Relaxed surfaces of ZrNbC2 (R-3m)

Miller indices refer to the conventional cell with roughly a = 3.2 Å, c = 15.8 Å. A slab's termination, or an adsorbate's site, needn't be the most stable one. Unless it was free, the lattice is the bulk crystal's, which may come from another functional.

A (10-14) slab (14 C, 7 Nb and 7 Zr atoms), relaxed in PBEsol:
28
Lattice="3.2141 0 0 0 6.4474 0 0 0 28.7276" pbc="T T F"
C 0 3.323 7.498
C 0 6.416 7.541
Zr 1.607 1.635 7.585
Nb 1.607 4.869 7.698
Nb 0 0.043 9.835
C 1.607 1.585 9.804
Zr 0 3.221 9.842
C 1.607 4.897 9.756
C 0 0.058 12.06
Nb 1.607 1.619 12.073
C 0 3.183 12.135
Zr 1.607 4.846 12.079
C 1.607 1.664 14.329
Zr 0 0 14.364
Nb 0 3.224 14.364
C 1.607 4.783 14.399
Zr 1.607 1.601 16.649
C 0 3.264 16.592
Nb 1.607 4.828 16.654
C 0 6.389 16.667
Zr 0 3.227 18.885
C 1.607 4.862 18.923
Nb 0 6.404 18.892
C 1.607 1.55 18.972
Nb 1.607 1.578 21.03
Zr 1.607 4.813 21.143
C 0 0.031 21.187
C 0 3.125 21.23
